Relaxed structures from a DFT study of a Si vacancy near the interface of Si3N4 on Si(001)

They can include metastable forms and reference structures, such as a clean host or a free molecule. Learned potentials proposed many of the starting structures, and made any amorphous part.

A periodic cell (H18N72Si162), relaxed in r2SCAN:
252
Lattice="11.5491 0 0 0 11.5491 0 0.5542 0.4135 28.1478" pbc="T T T"
H 7.199 2.56 0.014
N 6.857 3.527 0.058
N 11.399 5.03 0.098
Si 6.556 8.933 0.07
N 6.544 10.621 0.174
H 0.109 5.992 0.28
N 4.028 3.931 0.475
N 4.138 0.214 0.593
Si 9.722 0.446 0.841
Si 9.925 4.559 0.993
Si 9.717 8.46 0.986
Si 2.472 3.458 1.16
Si 5.625 3.789 1.237
Si 2.533 11.513 1.265
Si 2.79 7.708 1.351
Si 5.606 11.386 1.455
Si 5.186 7.811 1.56
Si 10.006 2.389 2.26
Si 2.11 5.653 2.381
Si 9.774 6.384 2.402
Si 9.602 10.19 2.506
Si 5.996 1.898 2.591
Si 5.85 5.798 2.55
Si 2.133 9.619 2.608
Si 2.272 1.809 2.728
Si 5.616 9.629 2.991
Si 8.053 2.153 3.721
Si 7.861 6.046 3.773
Si 0.189 6.075 3.758
Si 11.621 9.903 3.796
Si 0.258 2.225 3.872
Si 7.761 9.845 3.944
Si 3.93 5.741 3.95
Si 4.154 1.879 4.07
Si 3.734 9.617 4.334
Si 7.998 4.071 5.1
Si 0.159 0.257 5.206
Si 7.88 0.264 5.221
Si 7.751 7.888 5.227
Si 0.109 7.95 5.198
Si 4.103 3.875 5.327
Si 0.332 4.205 5.269
Si 3.74 7.564 5.527
Si 3.989 11.617 5.503
Si 6.102 3.989 6.532
Si 9.884 4.098 6.526
Si 9.702 7.901 6.525
Si 9.796 0.206 6.597
Si 5.843 7.793 6.612
Si 2.003 0.205 6.687
Si 6.003 0.154 6.683
Si 2.301 4.148 6.79
Si 1.736 7.666 6.92
Si 9.831 2.182 7.908
Si 5.975 5.87 7.935
Si 9.813 6.013 7.902
Si 9.771 9.8 7.944
Si 5.997 2.118 7.971
Si 2.087 2.155 8.004
Si 5.937 9.724 7.97
Si 2.004 9.765 7.988
Si 3.898 5.725 9.043
Si 0.351 6.245 8.99
Si 4.042 2.078 9.308
Si 7.928 2.149 9.304
Si 11.716 2.236 9.323
Si 7.898 5.948 9.299
Si 3.975 9.717 9.283
Si 7.854 9.745 9.329
Si 11.672 9.852 9.365
Si 0.29 4.278 10.515
Si 3.922 7.693 10.527
Si 7.888 0.188 10.594
Si 11.706 0.274 10.626
Si 4.029 4.023 10.637
Si 4.019 11.666 10.595
Si 7.913 4.072 10.688
Si 7.844 7.818 10.711
Si 11.706 7.886 10.68
Si 2.1 0.215 11.942
Si 5.949 0.205 11.913
Si 2.126 4.108 12.024
Si 5.942 4.081 12.008
Si 9.902 4.158 11.956
Si 5.846 7.775 11.999
Si 9.795 11.71 11.958
Si 2.103 7.824 12.05
Si 9.781 7.799 12.061
Si 9.848 2.139 13.19
Si 5.947 9.823 13.217
Si 2.141 2.133 13.307
Si 5.885 2.126 13.285
Si 2.073 9.846 13.286
Si 9.799 9.773 13.319
Si 5.873 5.908 13.518
Si 9.816 5.935 13.541
Si 2.139 5.94 13.555
Si 7.883 2.066 14.468
Si 4.038 10.018 14.54
Si 11.735 2.04 14.564
Si 7.848 9.726 14.625
Si 11.71 9.772 14.682
Si 4.022 2.212 14.757
Si 7.815 5.851 14.872
Si 11.767 5.93 14.953
Si 4.021 5.932 15.08
Si 7.854 11.74 15.851
Si 4.114 8.223 15.951
Si 11.645 11.729 15.983
Si 4.009 0.289 16.088
Si 7.869 3.755 16.053
Si 11.721 3.8 16.078
Si 7.775 7.866 16.113
Si 11.838 7.979 16.225
Si 3.997 3.814 16.549
H 9.606 9.785 17.119
Si 9.679 0.67 17.247
Si 9.799 3.157 17.262
Si 9.738 8.297 17.293
Si 6.036 11.72 17.344
Si 5.908 8.534 17.434
Si 2.356 8.68 17.383
Si 1.991 11.79 17.378
Si 6.176 3.227 17.627
Si 1.812 3.316 17.718
N 6.098 10.146 18.125
N 2.107 10.251 18.243
N 6.285 1.553 18.436
N 1.631 1.643 18.463
N 2.772 7.438 18.541
N 5.655 7.396 18.728
H 6.397 6.708 18.821
N 9.813 3.992 18.861
N 6.658 4.336 18.935
N 1.344 4.525 18.936
H 11.588 7.185 18.896
H 6.824 10.111 18.852
N 4.027 5.105 19.433
Si 4.184 6.84 19.401
N 11.132 9.885 19.428
Si 9.926 11.149 19.377
Si 1.359 7.336 19.536
Si 9.822 8.708 19.608
Si 8.235 4.064 19.662
Si 11.338 4.244 19.754
Si 1.246 10.151 19.781
Si 0.788 1.367 20.033
N 8.752 10.074 20.116
N 10.672 0.872 20.186
Si 6.421 1.683 20.204
Si 5.379 4.303 20.182
Si 2.478 4.896 20.26
H 10.051 1.655 20.359
N 1.639 8.737 20.545
N 7.833 2.614 20.602
N 5.115 2.705 20.695
N 0.511 2.919 20.652
N 1.749 6.335 20.814
N 1.595 11.537 20.799
H 4.01 10.247 20.879
N 9.302 7.758 20.986
H 6.137 8.678 21.033
N 8.402 5.042 21.08
N 4.162 7.176 21.182
N 10.958 5.059 21.268
N 6.001 0.562 21.504
Si 2.583 7.728 21.529
H 6.527 5.791 21.606
Si 8.357 9.219 21.601
N 5.787 5.103 21.662
Si 9.602 6.145 21.683
N 6.63 9.223 21.74
N 3.096 4.376 21.811
N 3.995 10.397 21.89
Si 11.253 3.474 22.041
Si 8.308 3.579 21.986
Si 4.897 1.795 22.157
Si 4.292 5.705 22.211
Si 2.656 11.475 22.228
Si 5.709 10.574 22.299
N 3.18 1.576 22.36
N 9.789 2.76 22.377
H 11.592 8.766 22.498
Si 2.51 3.106 22.833
H 11.022 11.551 22.818
N 11.306 7.967 23.054
N 2.412 8.079 23.116
N 0.826 3.034 23.217
N 8.967 9.537 23.239
N 9.289 6.411 23.42
N 7.998 3.803 23.701
N 5.444 2.024 23.826
Si 9.817 8.08 23.838
N 2.098 10.84 23.808
N 10.891 11.514 23.829
N 8.223 0.937 23.876
Si 9.108 2.407 23.903
N 4.222 5.941 23.919
Si 1.106 7.427 23.935
N 6.055 10.818 24.014
N 1.36 5.784 24.092
H 4.437 7.921 24.248
Si 9.227 11.074 24.201
Si 2.669 9.247 24.319
N 3.084 3.523 24.375
Si 6.591 0.875 24.466
H 0.597 5.271 24.525
Si 8.39 5.319 24.481
Si 2.827 5.197 24.748
N 4.301 8.821 24.7
Si 11.988 2.741 24.843
Si 0.803 11.537 24.785
N 7.043 6.294 24.894
Si 5.494 5.633 25.025
N 10.28 2.509 25.071
Si 4.465 2.788 25.076
N 1.404 8.431 25.329
Si 5.556 9.765 25.3
N 1.294 1.484 25.545
N 10.095 8.393 25.564
N 5.238 4.131 25.798
N 11.944 4.082 25.908
N 8.809 10.833 25.884
N 9.105 4.874 26.02
N 6.578 0.993 26.217
N 11.896 10.71 26.16
N 3.923 1.726 26.328
Si 10.303 3.716 26.254
N 6.98 8.832 26.3
Si 11.664 9.031 26.27
Si 8.817 9.217 26.373
N 2.812 5.328 26.49
Si 6.767 7.067 26.454
N 4.746 10.572 26.537
N 5.19 6.511 26.576
Si 5.03 0.627 27.02
Si 2.303 1.712 26.956
H 4.029 10.03 27.001
Si 4.439 5.054 27.078
Si 7.999 11.927 27.076
Si 1.414 4.572 27.167
H 10.251 3.242 27.635
Si 8.58 5.075 27.695
N 7.784 6.573 27.703
Si 11.994 11.068 27.84
N 9.037 1.314 27.948
N 2.05 3.178 27.951
N 11.598 9.241 28.039
N 2.031 11.878 28.015
H 8.378 7.302 28.088
H 2.954 8.296 28.069
N 8.839 8.988 28.083

A periodic cell (H18N72Si162), relaxed in r2SCAN:
252
Lattice="11.5491 0 0 0 11.5491 0 0.5542 0.4135 28.1478" pbc="T T T"
N 6.864 3.528 0.043
N 11.401 5.022 0.11
Si 6.564 8.945 0.056
N 6.558 10.634 0.14
H 0.109 5.985 0.293
N 4.04 3.935 0.475
N 4.159 0.216 0.589
Si 9.712 0.436 0.85
Si 9.919 4.553 0.996
Si 9.719 8.455 0.984
Si 2.484 3.458 1.161
Si 5.642 3.799 1.229
Si 2.817 7.714 1.348
Si 2.553 11.513 1.261
Si 5.647 11.41 1.433
Si 5.213 7.825 1.561
Si 9.979 2.377 2.259
Si 2.129 5.657 2.373
Si 9.763 6.38 2.409
Si 5.88 5.801 2.535
Si 9.61 10.163 2.53
Si 5.99 1.92 2.599
Si 2.169 9.623 2.603
Si 2.276 1.807 2.727
Si 5.709 9.666 2.95
Si 8.035 2.141 3.749
Si 0.19 6.064 3.733
Si 0.233 2.196 3.84
Si 7.864 6.029 3.811
Si 0.099 9.891 3.787
Si 3.966 5.761 3.924
Si 7.795 9.774 4.017
Si 4.146 1.937 4.089
Si 3.845 9.704 4.258
Si 7.952 4.058 5.145
Si 0.163 0.247 5.201
Si 7.894 0.229 5.232
Si 0.255 4.166 5.204
Si 0.132 7.937 5.166
Si 4.068 3.932 5.359
Si 3.922 7.67 5.38
Si 7.754 7.8 5.358
Si 4.005 0.11 5.503
Si 9.856 4.056 6.538
Si 9.809 0.174 6.607
Si 6.052 3.97 6.607
Si 9.771 7.852 6.573
Si 2.01 0.27 6.683
Si 2.16 4.183 6.727
Si 1.984 7.89 6.653
Si 6.017 11.641 6.682
Si 5.811 7.638 6.803
Si 9.838 2.143 7.925
Si 9.806 5.945 7.939
Si 6.019 2.05 7.961
Si 2.077 2.211 8.003
Si 5.932 9.675 7.997
Si 2.029 9.841 7.958
Si 9.778 9.767 7.961
Si 5.821 5.653 8.249
Si 2.15 6.149 8.198
Si 7.938 2.121 9.32
Si 4.068 2.171 9.267
Si 7.889 5.891 9.333
Si 7.856 9.71 9.347
Si 3.964 9.775 9.289
Si 11.715 2.175 9.352
Si 11.693 5.982 9.363
Si 11.689 9.769 9.354
Si 4.279 4.263 10.371
Si 3.781 7.732 10.491
Si 4.015 0.198 10.586
Si 7.895 0.158 10.602
Si 11.714 0.199 10.623
Si 7.98 4.029 10.737
Si 0.239 4.095 10.73
Si 7.811 7.781 10.729
Si 11.641 7.855 10.767
Si 2.108 0.242 11.941
Si 5.945 0.199 11.904
Si 2.298 4.199 11.902
Si 5.766 7.742 11.948
Si 5.978 4.076 11.989
Si 9.8 11.674 11.967
Si 9.884 4.067 12.104
Si 9.722 7.791 12.119
Si 2.059 7.863 12.092
Si 2.215 2.204 13.244
Si 5.912 9.8 13.189
Si 5.888 2.117 13.274
Si 9.836 2.059 13.269
Si 2.06 9.888 13.307
Si 9.77 9.764 13.355
Si 2.158 5.948 13.54
Si 5.869 5.902 13.505
Si 9.804 5.921 13.59
Si 7.861 2.035 14.501
Si 11.793 2.067 14.539
Si 4.032 10.015 14.546
Si 7.808 9.719 14.628
Si 11.699 9.785 14.694
Si 4.039 2.211 14.755
Si 7.796 5.852 14.889
Si 11.783 5.927 14.952
Si 4.028 5.93 15.078
Si 7.827 11.718 15.877
Si 4.12 8.22 15.955
Si 11.674 11.752 15.972
Si 4.014 0.29 16.089
Si 7.858 3.751 16.057
Si 11.729 3.803 16.079
Si 7.765 7.867 16.126
Si 11.853 7.982 16.222
Si 4.001 3.816 16.549
H 9.618 9.784 17.101
Si 9.688 0.675 17.228
Si 9.798 3.161 17.254
Si 9.744 8.296 17.282
Si 5.905 8.535 17.45
Si 2.364 8.681 17.387
Si 6.026 11.713 17.366
Si 2.002 11.791 17.383
Si 6.173 3.225 17.633
Si 1.818 3.317 17.719
N 6.073 10.142 18.156
N 2.119 10.252 18.247
N 6.277 1.555 18.444
N 1.64 1.645 18.465
N 2.774 7.438 18.545
N 5.657 7.389 18.736
H 6.389 6.687 18.807
N 9.816 3.991 18.856
N 6.658 4.338 18.937
N 1.348 4.526 18.936
H 11.588 7.186 18.897
H 6.803 10.108 18.878
N 4.027 5.105 19.436
Si 4.184 6.839 19.406
N 11.14 9.887 19.418
Si 9.936 11.152 19.363
Si 1.359 7.337 19.539
Si 9.829 8.71 19.597
Si 8.237 4.065 19.658
Si 11.341 4.244 19.75
Si 1.252 10.152 19.781
Si 0.793 1.369 20.033
N 8.758 10.078 20.102
N 10.676 0.875 20.177
Si 6.422 1.688 20.208
Si 5.381 4.307 20.185
Si 2.479 4.896 20.262
H 10.055 1.656 20.355
N 1.638 8.738 20.548
N 7.836 2.617 20.6
N 5.117 2.711 20.699
N 0.515 2.921 20.652
N 1.751 6.336 20.816
N 1.596 11.538 20.802
H 4.01 10.25 20.877
N 9.308 7.762 20.975
H 6.144 8.684 21.02
N 8.405 5.045 21.075
N 4.163 7.178 21.185
N 10.961 5.061 21.263
N 6.002 0.566 21.503
Si 2.584 7.729 21.53
H 6.527 5.801 21.605
Si 8.364 9.223 21.588
N 5.791 5.108 21.665
Si 9.605 6.149 21.675
N 6.636 9.228 21.728
N 3.098 4.378 21.814
N 3.997 10.399 21.888
Si 11.258 3.479 22.039
Si 8.313 3.584 21.983
Si 4.897 1.799 22.156
Si 4.293 5.707 22.214
Si 2.659 11.477 22.229
Si 5.712 10.576 22.293
N 3.181 1.578 22.361
N 9.794 2.764 22.372
H 11.6 8.763 22.49
Si 2.513 3.108 22.836
H 11.041 11.546 22.816
N 11.313 7.969 23.05
N 2.416 8.08 23.117
N 0.829 3.039 23.218
N 8.975 9.542 23.226
N 9.291 6.417 23.412
N 8.004 3.807 23.697
N 5.447 2.029 23.822
Si 9.822 8.084 23.829
N 2.103 10.841 23.81
N 10.901 11.515 23.826
N 8.23 0.941 23.863
Si 9.114 2.411 23.897
N 4.223 5.943 23.921
Si 1.11 7.429 23.936
N 6.062 10.821 24.006
N 1.361 5.786 24.098
H 4.441 7.921 24.248
Si 9.234 11.077 24.186
Si 2.675 9.249 24.319
N 3.086 3.524 24.379
Si 6.597 0.88 24.453
H 0.598 5.276 24.532
Si 8.395 5.324 24.474
N 4.307 8.823 24.697
Si 11.994 2.742 24.844
Si 2.829 5.199 24.752
Si 0.807 11.537 24.79
N 7.046 6.296 24.889
Si 5.498 5.636 25.024
N 10.285 2.511 25.068
Si 4.47 2.79 25.076
N 1.409 8.435 25.329
Si 5.564 9.769 25.292
N 1.3 1.484 25.546
N 10.101 8.395 25.556
N 5.242 4.134 25.798
N 11.95 4.08 25.914
N 8.817 10.834 25.865
N 9.114 4.881 26.011
N 6.588 1.005 26.201
N 11.898 10.712 26.167
N 3.931 1.727 26.327
Si 10.306 3.719 26.25
N 6.989 8.836 26.29
Si 11.668 9.032 26.27
Si 6.773 7.072 26.448
Si 8.825 9.22 26.363
N 2.815 5.331 26.495
N 4.758 10.577 26.529
N 5.196 6.515 26.574
Si 5.045 0.631 27.014
Si 2.312 1.712 26.956
H 4.043 10.036 26.998
Si 8.013 11.933 27.05
Si 4.445 5.059 27.079
Si 1.418 4.57 27.173
H 10.239 3.243 27.63
Si 8.587 5.078 27.685
N 7.793 6.577 27.695
N 9.052 1.308 27.932
Si 12.005 11.061 27.85
N 2.061 3.177 27.953
N 11.607 9.232 28.04
N 2.041 11.879 28.016
H 7.758 2.974 28.144
H 8.383 7.306 28.085
H 2.983 8.306 28.066
N 8.847 8.996 28.075

A periodic cell (H18N72Si162, charge +1, net moment 1 μB), relaxed in r2SCAN:
252
Lattice="11.5491 0 0 0 11.5491 0 0.5542 0.4135 28.1478" pbc="T T T"
N 6.871 3.518 0.035
Si 6.569 8.938 0.043
N 11.411 5.014 0.107
N 6.563 10.626 0.131
H 0.103 5.986 0.266
N 4.045 3.923 0.471
N 4.162 0.21 0.581
Si 9.723 0.44 0.812
Si 9.928 4.545 0.984
Si 9.727 8.454 0.975
Si 2.488 3.445 1.149
Si 5.648 3.785 1.216
Si 2.555 11.505 1.243
Si 2.821 7.707 1.332
Si 5.651 11.399 1.417
Si 5.218 7.819 1.547
Si 9.975 2.354 2.227
Si 2.132 5.646 2.349
Si 9.779 6.377 2.385
Si 5.893 5.794 2.511
Si 9.643 10.176 2.509
Si 6 1.902 2.58
Si 2.17 9.618 2.584
Si 2.275 1.79 2.711
Si 5.72 9.659 2.937
Si 8.043 2.14 3.73
Si 0.195 6.039 3.71
Si 0.211 2.13 3.798
Si 7.88 6.032 3.776
Si 0.117 9.857 3.794
Si 3.974 5.75 3.89
Si 7.823 9.815 3.971
Si 4.155 1.91 4.059
Si 3.844 9.712 4.23
Si 0.192 4.094 5.117
Si 7.942 4.062 5.117
Si 0.178 0.21 5.211
Si 7.909 0.245 5.229
Si 0.187 7.892 5.173
Si 4.058 3.906 5.304
Si 3.957 7.67 5.329
Si 7.847 7.848 5.27
Si 4.015 0.101 5.5
Si 9.838 4.046 6.521
Si 9.82 0.166 6.612
Si 2.076 4.011 6.566
Si 6.033 4.004 6.556
Si 5.912 7.793 6.638
Si 9.815 7.846 6.563
Si 6.023 0.143 6.681
Si 2.035 0.186 6.708
Si 2.055 7.812 6.653
Si 9.832 2.144 7.922
Si 9.819 5.937 7.936
Si 6.014 2.118 7.963
Si 2.061 2.156 8.008
Si 2.087 5.866 8.019
Si 5.956 5.857 8.014
Si 2.077 9.747 7.994
Si 5.976 9.723 7.992
Si 9.813 9.757 7.96
Si 4.062 2.104 9.249
Si 7.927 2.134 9.318
Si 7.9 5.945 9.316
Si 11.71 5.935 9.342
Si 4.025 9.733 9.315
Si 7.892 9.726 9.348
Si 11.704 2.147 9.36
Si 4.022 5.856 9.388
Si 11.72 9.739 9.361
Si 4.027 0.179 10.599
Si 7.899 0.174 10.606
Si 11.722 0.173 10.63
Si 7.846 4.059 10.698
Si 11.739 4.069 10.735
Si 4.013 7.79 10.739
Si 7.872 7.811 10.749
Si 11.728 7.816 10.757
Si 5.956 0.216 11.921
Si 2.11 0.22 11.953
Si 5.862 4.105 12.015
Si 9.804 11.668 11.968
Si 9.792 4.078 12.098
Si 2.117 4.153 12.123
Si 2.11 7.845 12.141
Si 5.92 7.835 12.111
Si 9.796 7.786 12.113
Si 2.182 2.138 13.318
Si 5.835 2.14 13.277
Si 9.806 2.064 13.255
Si 2.076 9.877 13.335
Si 5.974 9.875 13.285
Si 9.797 9.761 13.358
Si 5.837 5.919 13.549
Si 9.79 5.923 13.595
Si 2.128 5.965 13.634
Si 7.841 2.053 14.501
Si 11.74 2.058 14.572
Si 4.045 10.03 14.577
Si 7.861 9.746 14.676
Si 11.708 9.79 14.715
Si 4.021 2.207 14.801
Si 7.793 5.842 14.908
Si 11.739 5.94 15.008
Si 4.014 5.939 15.14
Si 7.835 11.74 15.899
Si 4.116 8.235 15.983
Si 11.649 11.747 16.005
Si 4.012 0.288 16.127
Si 7.859 3.751 16.071
Si 11.722 3.804 16.097
Si 7.757 7.87 16.137
Si 11.831 7.998 16.256
Si 3.997 3.817 16.586
H 9.576 9.791 17.128
Si 9.678 0.69 17.263
Si 9.797 3.164 17.274
Si 9.727 8.305 17.31
Si 2.355 8.687 17.405
Si 6.03 11.712 17.386
Si 1.992 11.795 17.402
Si 5.905 8.539 17.47
Si 6.174 3.223 17.65
Si 1.812 3.314 17.738
N 6.084 10.143 18.174
N 2.106 10.255 18.26
N 1.633 1.647 18.479
N 6.285 1.556 18.453
N 2.769 7.437 18.55
N 5.654 7.385 18.742
H 6.393 6.692 18.83
N 9.81 4 18.865
N 6.656 4.339 18.944
N 1.342 4.529 18.941
H 11.583 7.179 18.902
H 6.811 10.108 18.9
N 4.023 5.101 19.435
Si 4.18 6.836 19.412
N 11.128 9.89 19.427
Si 9.922 11.153 19.391
Si 1.352 7.332 19.546
Si 9.818 8.713 19.617
Si 8.233 4.068 19.671
Si 11.336 4.249 19.76
Si 1.239 10.152 19.796
Si 0.786 1.369 20.049
N 8.748 10.079 20.122
N 10.669 0.878 20.193
Si 6.425 1.686 20.219
Si 5.376 4.304 20.192
Si 2.477 4.894 20.269
H 10.048 1.657 20.384
N 7.836 2.617 20.608
N 1.629 8.734 20.552
N 5.116 2.706 20.701
N 0.512 2.925 20.656
N 1.749 6.333 20.821
N 1.587 11.537 20.811
H 4.011 10.258 20.87
N 9.3 7.759 20.986
H 6.131 8.659 21.044
N 8.402 5.045 21.086
N 4.16 7.175 21.186
N 10.958 5.064 21.269
N 6.001 0.559 21.504
Si 2.582 7.728 21.533
H 6.527 5.797 21.609
Si 8.353 9.215 21.605
N 5.788 5.107 21.667
Si 9.603 6.148 21.685
N 6.627 9.216 21.739
N 3.099 4.375 21.816
N 3.994 10.395 21.883
Si 11.257 3.482 22.047
Si 8.31 3.583 21.993
Si 4.894 1.793 22.157
Si 4.292 5.706 22.218
Si 2.659 11.472 22.233
Si 5.707 10.57 22.294
N 3.179 1.574 22.361
N 9.793 2.766 22.378
H 11.602 8.764 22.498
Si 2.514 3.105 22.838
H 11.037 11.551 22.808
N 11.314 7.965 23.051
N 2.418 8.075 23.119
N 0.829 3.035 23.218
N 8.973 9.534 23.234
N 9.295 6.411 23.419
N 8.002 3.801 23.705
N 5.448 2.026 23.818
Si 9.825 8.077 23.834
N 2.106 10.834 23.81
N 10.9 11.513 23.817
N 8.23 0.936 23.86
Si 9.114 2.405 23.902
N 4.225 5.942 23.923
Si 1.112 7.423 23.936
N 6.06 10.817 24.005
N 1.364 5.78 24.095
H 4.444 7.915 24.245
Si 9.236 11.073 24.182
Si 2.677 9.242 24.321
Si 6.596 0.875 24.447
N 3.089 3.521 24.379
H 0.6 5.268 24.526
Si 8.397 5.319 24.479
N 4.311 8.816 24.695
Si 11.993 2.735 24.843
Si 2.831 5.196 24.752
Si 0.807 11.531 24.781
N 7.049 6.293 24.89
Si 5.501 5.632 25.024
N 10.285 2.503 25.072
Si 4.473 2.787 25.072
N 1.415 8.426 25.331
Si 5.566 9.763 25.289
N 1.3 1.477 25.539
N 10.106 8.386 25.559
N 5.246 4.129 25.796
N 11.953 4.074 25.909
N 8.819 10.828 25.861
N 9.12 4.878 26.013
N 6.587 0.999 26.194
Si 10.311 3.715 26.25
N 11.896 10.704 26.155
N 3.933 1.722 26.32
N 6.994 8.83 26.291
Si 11.673 9.025 26.266
Si 6.777 7.065 26.449
Si 8.831 9.215 26.36
N 2.82 5.327 26.494
N 4.76 10.569 26.528
N 5.2 6.509 26.578
Si 2.314 1.706 26.944
Si 5.045 0.624 27.004
H 4.042 10.029 26.993
Si 8.011 11.926 27.036
Si 4.449 5.052 27.076
Si 1.423 4.564 27.166
H 10.254 3.246 27.633
Si 8.591 5.073 27.682
N 7.797 6.573 27.699
Si 12.009 11.059 27.833
N 9.045 1.308 27.917
N 2.063 3.169 27.947
N 11.615 9.232 28.036
N 2.044 11.872 28.003
H 7.764 2.964 28.125
H 8.395 7.301 28.078
H 2.988 8.305 28.052
N 8.854 8.992 28.072
